Relaxed structures from a DFT study of cyclo[CCHCHCHCH] adsorbed on Si-terminated MnP-type RhSi(011) (axes b < a < c)

They can include metastable forms and reference structures, such as a clean host or a free molecule. Learned potentials proposed many of the starting structures, and made any amorphous part.

A slab (C5H4Rh48Si48), relaxed in rev-vdW-DF2 with the first 48 atoms held:
105
Lattice="13.2151 0 0 -5.5688 11.9845 0 0 0 22.5" pbc="T T F"
Si 12.645 1.027 6
Si 5.431 1.414 6
Si 7.949 4.023 6
Si 0.735 4.41 6
Si 3.253 7.019 6
Si 9.255 7.406 6
Si -1.443 10.016 6
Si 4.559 10.403 6
Rh 10.353 0.718 6.726
Rh 1.421 2.201 6.726
Rh 5.657 3.714 6.726
Rh 9.94 5.197 6.726
Rh 0.961 6.71 6.726
Rh 5.244 8.194 6.726
Rh -3.735 9.707 6.726
Rh 0.548 11.19 6.726
Rh 3.475 0.243 6.992
Rh 7.711 1.756 6.992
Rh -1.221 3.239 6.992
Rh 3.015 4.752 6.992
Rh 7.298 6.235 6.992
Rh -1.681 7.748 6.992
Rh 2.602 9.231 6.992
Rh 6.838 10.744 6.992
Si 3.701 2.543 7.718
Si 9.702 2.93 7.718
Si -0.995 5.539 7.718
Si 5.006 5.926 7.718
Si 7.524 8.535 7.718
Si 0.31 8.922 7.718
Si 2.828 11.531 7.718
Si -4.386 11.918 7.718
Si 0.161 2.173 8.795
Si 6.162 2.559 8.795
Si 8.68 5.169 8.795
Si 1.466 5.556 8.795
Si 3.984 8.165 8.795
Si -3.23 8.552 8.795
Si -0.712 11.161 8.795
Si 5.289 11.548 8.795
Rh 6.848 0.35 9.521
Rh 11.084 1.863 9.521
Rh 2.152 3.346 9.521
Rh 6.388 4.859 9.521
Rh -2.544 6.343 9.521
Rh 1.692 7.856 9.521
Rh 5.975 9.339 9.521
Rh -3.004 10.852 9.521
Rh 4.225 1.405 9.741
Rh 8.438 2.924 9.736
Rh -0.469 4.392 9.73
Rh 8.066 7.395 9.681
Rh -0.952 8.914 9.737
Rh 3.353 10.384 9.726
Rh 7.566 11.898 9.748
Rh 3.755 5.943 9.776
Si 5.787 7.106 10.408
Si 9.124 0.707 10.479
Si 1.93 1.081 10.486
Si 4.428 3.706 10.524
Si 10.453 4.074 10.468
Si -0.279 6.698 10.48
Si 8.235 9.688 10.517
Si 1.054 10.077 10.473
Si 9.451 6.455 11.646
Si 5.605 0.476 11.673
Si 11.712 0.748 11.677
Si 0.932 3.443 11.673
Si 6.964 3.794 11.719
Si 2.261 6.741 11.657
Si 4.78 9.407 11.674
Si -2.407 9.774 11.676
Rh 7.155 6.139 12.066
Rh -1.382 3.144 12.243
Rh 2.431 9.139 12.224
Rh 3.309 0.162 12.269
Rh 7.708 1.575 12.263
Rh 3.01 4.538 12.29
Rh -1.688 7.567 12.268
Rh 6.818 10.514 12.323
Rh 4.479 7.078 12.367
Rh 0.712 1.147 12.498
Rh 5.025 2.651 12.547
Rh 9.23 4.151 12.476
Rh 0.302 5.617 12.502
Rh 8.822 8.598 12.521
Rh -0.164 10.151 12.493
Rh 4.136 11.601 12.492
Si 9.938 1.933 13.024
Si -1.999 5.32 13.035
Si 0.527 7.938 13.036
Si 1.835 11.323 13.018
Si 2.705 2.334 13.085
Si -4.168 10.912 13.069
Si 5.264 4.992 13.25
Si 6.532 8.196 13.226
C 5.365 7.351 14.467
H 3.687 8.758 14.816
C 5.572 5.934 15.009
C 4.132 7.781 15.003
H 6.582 5.636 15.319
C 4.468 5.721 15.934
C 3.603 6.789 15.886
H 2.655 6.869 16.416
H 4.335 4.815 16.524

A slab (C5H4Rh48Si48), relaxed in rev-vdW-DF2 with the first 48 atoms held:
105
Lattice="13.2151 0 0 -5.5688 11.9845 0 0 0 22.5" pbc="T T F"
Si 12.645 1.027 6
Si 5.431 1.414 6
Si 7.949 4.023 6
Si 0.735 4.41 6
Si 3.253 7.019 6
Si 9.255 7.406 6
Si -1.443 10.016 6
Si 4.559 10.403 6
Rh 10.353 0.718 6.726
Rh 1.421 2.201 6.726
Rh 5.657 3.714 6.726
Rh 9.94 5.197 6.726
Rh 0.961 6.71 6.726
Rh 5.244 8.194 6.726
Rh -3.735 9.707 6.726
Rh 0.548 11.19 6.726
Rh 3.475 0.243 6.992
Rh 7.711 1.756 6.992
Rh -1.221 3.239 6.992
Rh 3.015 4.752 6.992
Rh 7.298 6.235 6.992
Rh -1.681 7.748 6.992
Rh 2.602 9.231 6.992
Rh 6.838 10.744 6.992
Si 3.701 2.543 7.718
Si 9.702 2.93 7.718
Si -0.995 5.539 7.718
Si 5.006 5.926 7.718
Si 7.524 8.535 7.718
Si 0.31 8.922 7.718
Si 2.828 11.531 7.718
Si -4.386 11.918 7.718
Si 0.161 2.173 8.795
Si 6.162 2.559 8.795
Si 8.68 5.169 8.795
Si 1.466 5.556 8.795
Si 3.984 8.165 8.795
Si -3.23 8.552 8.795
Si -0.712 11.161 8.795
Si 5.289 11.548 8.795
Rh 6.848 0.35 9.521
Rh 11.084 1.863 9.521
Rh 2.152 3.346 9.521
Rh 6.388 4.859 9.521
Rh -2.544 6.343 9.521
Rh 1.692 7.856 9.521
Rh 5.975 9.339 9.521
Rh -3.004 10.852 9.521
Rh 4.228 1.409 9.748
Rh 8.441 2.923 9.739
Rh -0.47 4.392 9.729
Rh 3.735 5.906 9.713
Rh -0.95 8.914 9.735
Rh 3.353 10.384 9.728
Rh 7.566 11.906 9.738
Rh 8.054 7.39 9.752
Si 5.761 7.092 10.417
Si 9.13 0.702 10.481
Si 1.93 1.085 10.491
Si 4.415 3.713 10.507
Si 10.458 4.075 10.466
Si -0.278 6.702 10.484
Si 8.228 9.714 10.49
Si 1.057 10.075 10.48
Si 6.962 3.778 11.644
Si 9.457 6.463 11.638
Si 2.265 6.766 11.645
Si 5.611 0.482 11.676
Si 11.715 0.776 11.672
Si 0.921 3.461 11.672
Si 4.784 9.431 11.707
Si -2.382 9.8 11.673
Rh 7.142 6.129 12.198
Rh 2.445 9.15 12.244
Rh 3.318 0.182 12.284
Rh 7.713 1.581 12.258
Rh -1.388 3.163 12.261
Rh 3.008 4.569 12.287
Rh 4.486 7.126 12.316
Rh -1.686 7.585 12.274
Rh 6.835 10.552 12.306
Rh 0.717 1.167 12.508
Rh 5.031 2.675 12.53
Rh 9.22 4.165 12.467
Rh 0.305 5.639 12.509
Rh 8.828 8.617 12.461
Rh -0.152 10.162 12.502
Rh 4.147 11.621 12.504
Si 9.939 1.945 13.032
Si -1.987 5.339 13.028
Si 0.543 7.952 13.046
Si 1.846 11.331 13.029
Si 2.706 2.352 13.066
Si -4.157 10.925 13.063
Si 5.202 5 13.23
Si 6.523 8.268 13.194
C 6.463 5.844 14.376
H 8.086 4.354 14.667
C 7.711 5.367 14.844
C 6.325 7.251 14.95
H 5.347 7.565 15.341
C 8.326 6.336 15.69
C 7.493 7.427 15.799
H 9.303 6.225 16.16
H 7.684 8.32 16.393

A slab (C5H4Rh48Si48), relaxed in rev-vdW-DF2 with the first 48 atoms held:
105
Lattice="13.2151 0 0 -5.5688 11.9845 0 0 0 22.5" pbc="T T F"
Si 12.645 1.027 6
Si 5.431 1.414 6
Si 7.949 4.023 6
Si 0.735 4.41 6
Si 3.253 7.019 6
Si 9.255 7.406 6
Si -1.443 10.016 6
Si 4.559 10.403 6
Rh 10.353 0.718 6.726
Rh 1.421 2.201 6.726
Rh 5.657 3.714 6.726
Rh 9.94 5.197 6.726
Rh 0.961 6.71 6.726
Rh 5.244 8.194 6.726
Rh -3.735 9.707 6.726
Rh 0.548 11.19 6.726
Rh 3.475 0.243 6.992
Rh 7.711 1.756 6.992
Rh -1.221 3.239 6.992
Rh 3.015 4.752 6.992
Rh 7.298 6.235 6.992
Rh -1.681 7.748 6.992
Rh 2.602 9.231 6.992
Rh 6.838 10.744 6.992
Si 3.701 2.543 7.718
Si 9.702 2.93 7.718
Si -0.995 5.539 7.718
Si 5.006 5.926 7.718
Si 7.524 8.535 7.718
Si 0.31 8.922 7.718
Si 2.828 11.531 7.718
Si -4.386 11.918 7.718
Si 0.161 2.173 8.795
Si 6.162 2.559 8.795
Si 8.68 5.169 8.795
Si 1.466 5.556 8.795
Si 3.984 8.165 8.795
Si -3.23 8.552 8.795
Si -0.712 11.161 8.795
Si 5.289 11.548 8.795
Rh 6.848 0.35 9.521
Rh 11.084 1.863 9.521
Rh 2.152 3.346 9.521
Rh 6.388 4.859 9.521
Rh -2.544 6.343 9.521
Rh 1.692 7.856 9.521
Rh 5.975 9.339 9.521
Rh -3.004 10.852 9.521
Rh 8.442 2.919 9.728
Rh -0.47 4.391 9.73
Rh 3.745 5.92 9.722
Rh 8.047 7.388 9.733
Rh -0.95 8.911 9.731
Rh 3.349 10.382 9.734
Rh 7.577 11.924 9.74
Rh 4.217 1.389 9.762
Si 9.124 0.709 10.474
Si 1.927 1.101 10.505
Si 4.416 3.72 10.453
Si 10.454 4.071 10.481
Si -0.264 6.697 10.478
Si 5.751 7.076 10.487
Si 8.247 9.705 10.456
Si 1.053 10.07 10.483
Si 5.602 0.443 11.663
Si 11.709 0.779 11.668
Si 0.947 3.427 11.679
Si 7.019 3.8 11.664
Si 9.44 6.416 11.651
Si 2.312 6.8 11.657
Si 4.734 9.438 11.663
Si -2.403 9.777 11.658
Rh 7.702 1.579 12.249
Rh 3.022 4.608 12.241
Rh 6.827 10.534 12.224
Rh 3.298 0.132 12.314
Rh -1.367 3.149 12.259
Rh 7.135 6.151 12.269
Rh -1.685 7.559 12.25
Rh 2.435 9.157 12.27
Rh 5.012 2.627 12.434
Rh 8.823 8.581 12.431
Rh 0.712 1.105 12.52
Rh 9.245 4.148 12.507
Rh 0.326 5.623 12.493
Rh 4.538 7.16 12.505
Rh -0.165 10.143 12.504
Rh 4.135 11.623 12.49
Si 9.939 1.937 13.034
Si 5.238 4.933 13.042
Si -1.97 5.328 13.04
Si 0.537 7.929 13.041
Si 1.832 11.332 13.043
Si 6.529 8.334 13.065
Si 2.754 2.466 13.159
Si -4.197 10.813 13.172
C 2.123 1.387 14.517
C 2.927 0.144 14.55
H 3.979 0.157 14.845
C -3.567 11.083 15.084
C 0.866 1.133 15.154
H 0.074 1.867 15.297
H -3.209 10.153 15.53
C -4.746 11.777 15.545
H 7.611 11.287 16.005

A slab (C5H4Rh48Si48), relaxed in rev-vdW-DF2 with the first 48 atoms held:
105
Lattice="13.2151 0 0 -5.5688 11.9845 0 0 0 22.5" pbc="T T F"
Si 12.645 1.027 6
Si 5.431 1.414 6
Si 7.949 4.023 6
Si 0.735 4.41 6
Si 3.253 7.019 6
Si 9.255 7.406 6
Si -1.443 10.016 6
Si 4.559 10.403 6
Rh 10.353 0.718 6.726
Rh 1.421 2.201 6.726
Rh 5.657 3.714 6.726
Rh 9.94 5.197 6.726
Rh 0.961 6.71 6.726
Rh 5.244 8.194 6.726
Rh -3.735 9.707 6.726
Rh 0.548 11.19 6.726
Rh 3.475 0.243 6.992
Rh 7.711 1.756 6.992
Rh -1.221 3.239 6.992
Rh 3.015 4.752 6.992
Rh 7.298 6.235 6.992
Rh -1.681 7.748 6.992
Rh 2.602 9.231 6.992
Rh 6.838 10.744 6.992
Si 3.701 2.543 7.718
Si 9.702 2.93 7.718
Si -0.995 5.539 7.718
Si 5.006 5.926 7.718
Si 7.524 8.535 7.718
Si 0.31 8.922 7.718
Si 2.828 11.531 7.718
Si -4.386 11.918 7.718
Si 0.161 2.173 8.795
Si 6.162 2.559 8.795
Si 8.68 5.169 8.795
Si 1.466 5.556 8.795
Si 3.984 8.165 8.795
Si -3.23 8.552 8.795
Si -0.712 11.161 8.795
Si 5.289 11.548 8.795
Rh 6.848 0.35 9.521
Rh 11.084 1.863 9.521
Rh 2.152 3.346 9.521
Rh 6.388 4.859 9.521
Rh -2.544 6.343 9.521
Rh 1.692 7.856 9.521
Rh 5.975 9.339 9.521
Rh -3.004 10.852 9.521
Rh 4.225 1.396 9.735
Rh 8.452 2.93 9.748
Rh -0.478 4.378 9.713
Rh 3.744 5.919 9.729
Rh 8.049 7.388 9.739
Rh 3.349 10.38 9.738
Rh 7.568 11.91 9.729
Rh -0.951 8.92 9.752
Si -0.256 6.715 10.416
Si 9.126 0.709 10.49
Si 1.936 1.073 10.484
Si 4.432 3.706 10.48
Si 10.462 4.07 10.506
Si 5.745 7.078 10.481
Si 8.244 9.703 10.467
Si 1.082 10.057 10.49
Si 0.922 3.405 11.645
Si 9.448 6.407 11.645
Si -2.384 9.801 11.639
Si 5.631 0.47 11.674
Si 11.706 0.794 11.672
Si 7.027 3.792 11.676
Si 2.278 6.813 11.706
Si 4.723 9.452 11.672
Rh 3.008 4.574 12.243
Rh -1.71 7.56 12.199
Rh 3.33 0.168 12.275
Rh 7.722 1.587 12.284
Rh -1.384 3.154 12.286
Rh 0.313 5.572 12.313
Rh 7.139 6.162 12.258
Rh 2.429 9.146 12.305
Rh 6.84 10.56 12.261
Rh 0.726 1.153 12.509
Rh 5.02 2.645 12.502
Rh 9.261 4.191 12.529
Rh 4.531 7.159 12.504
Rh 8.847 8.618 12.467
Rh -0.165 10.138 12.462
Rh 4.143 11.627 12.507
Si 2.723 2.344 13.046
Si 5.238 4.95 13.029
Si 6.531 8.334 13.032
Si -4.148 10.932 13.029
Si 9.948 1.946 13.065
Si 1.831 11.319 13.063
Si -1.918 5.324 13.228
Si 0.491 7.9 13.193
C -1.678 6.819 14.377
H 9.508 7.673 14.683
C -0.339 7.277 14.948
C -2.63 7.75 14.857
H 0.36 6.517 15.325
C -2.002 8.706 15.71
C -0.662 8.403 15.809
H -2.508 9.542 16.191
H 0.073 8.945 16.403

A slab (C5H4Rh48Si48), relaxed in rev-vdW-DF2 with the first 48 atoms held:
105
Lattice="13.2151 0 0 -5.5688 11.9845 0 0 0 22.5" pbc="T T F"
Si 12.645 1.027 6
Si 5.431 1.414 6
Si 7.949 4.023 6
Si 0.735 4.41 6
Si 3.253 7.019 6
Si 9.255 7.406 6
Si -1.443 10.016 6
Si 4.559 10.403 6
Rh 10.353 0.718 6.726
Rh 1.421 2.201 6.726
Rh 5.657 3.714 6.726
Rh 9.94 5.197 6.726
Rh 0.961 6.71 6.726
Rh 5.244 8.194 6.726
Rh -3.735 9.707 6.726
Rh 0.548 11.19 6.726
Rh 3.475 0.243 6.992
Rh 7.711 1.756 6.992
Rh -1.221 3.239 6.992
Rh 3.015 4.752 6.992
Rh 7.298 6.235 6.992
Rh -1.681 7.748 6.992
Rh 2.602 9.231 6.992
Rh 6.838 10.744 6.992
Si 3.701 2.543 7.718
Si 9.702 2.93 7.718
Si -0.995 5.539 7.718
Si 5.006 5.926 7.718
Si 7.524 8.535 7.718
Si 0.31 8.922 7.718
Si 2.828 11.531 7.718
Si -4.386 11.918 7.718
Si 0.161 2.173 8.795
Si 6.162 2.559 8.795
Si 8.68 5.169 8.795
Si 1.466 5.556 8.795
Si 3.984 8.165 8.795
Si -3.23 8.552 8.795
Si -0.712 11.161 8.795
Si 5.289 11.548 8.795
Rh 6.848 0.35 9.521
Rh 11.084 1.863 9.521
Rh 2.152 3.346 9.521
Rh 6.388 4.859 9.521
Rh -2.544 6.343 9.521
Rh 1.692 7.856 9.521
Rh 5.975 9.339 9.521
Rh -3.004 10.852 9.521
Rh 4.225 1.394 9.734
Rh 8.446 2.924 9.738
Rh -0.46 4.404 9.747
Rh 3.744 5.918 9.732
Rh 8.052 7.385 9.732
Rh -0.954 8.922 9.699
Rh 3.349 10.382 9.728
Rh 7.567 11.912 9.731
Si 9.127 0.704 10.483
Si 1.932 1.079 10.478
Si 4.427 3.707 10.477
Si 10.456 4.078 10.5
Si -0.262 6.721 10.456
Si 5.756 7.073 10.476
Si 8.25 9.698 10.465
Si 1.06 10.056 10.488
Si 5.62 0.446 11.672
Si 11.69 0.786 11.665
Si 0.903 3.436 11.667
Si 7.006 3.78 11.662
Si 9.486 6.415 11.714
Si 2.26 6.784 11.685
Si 4.727 9.442 11.66
Si -2.377 9.778 11.652
Rh -1.681 7.575 12.155
Rh 6.833 10.556 12.247
Rh 3.315 0.161 12.258
Rh 7.713 1.565 12.259
Rh -1.407 3.135 12.262
Rh 3.007 4.564 12.25
Rh 7.146 6.151 12.254
Rh 2.434 9.138 12.258
Rh 0.263 5.583 12.437
Rh 0.711 1.15 12.493
Rh 5.014 2.632 12.491
Rh 9.226 4.147 12.505
Rh 4.528 7.145 12.487
Rh 8.837 8.616 12.466
Rh -0.159 10.133 12.497
Rh 4.14 11.616 12.5
Si 2.711 2.333 13.036
Si 5.239 4.943 13.029
Si 6.532 8.323 13.023
Si -4.151 10.918 13.03
Si 9.94 1.933 13.081
Si 1.837 11.301 13.053
Si 0.537 7.92 13.224
Si -2.002 5.266 13.281
H 0.711 5.002 14.79
C 0.109 5.913 14.863
C -1.324 5.994 14.869
C 0.629 7.228 15.242
C -1.673 7.283 15.373
H -2.69 7.668 15.436
H 1.644 7.401 15.606
C -0.516 8.003 15.657
H -0.467 9.024 16.035
